Relaxed crystal structures

AgInSe2 (P-4m2), relaxed in r2SCAN+rVV10:
{"group": "P-4m2", "cell": {"a": 4.188, "c": 6.279}, "sites": [["Ag", "1a", 0, 0, 0], ["In", "1c", 0.5, 0.5, 0.5], ["Se", "2g", 0, 0.5, 0.2528]]}

CdIn2Se4 (P4122), relaxed in r2SCAN+rVV10:
{"group": "P4_122", "cell": {"a": 8.056, "c": 11.372}, "sites": [["Cd", "4a", 0, 0.2428, 0], ["In", "4b", 0.5, 0.2414, 0], ["In", "4c", 0.2552, 0.2552, 0.375], ["Se", "8d", 0.9888, 0.2527, 0.245], ["Se", "8d", 0.5202, 0.2531, 0.2409]]}
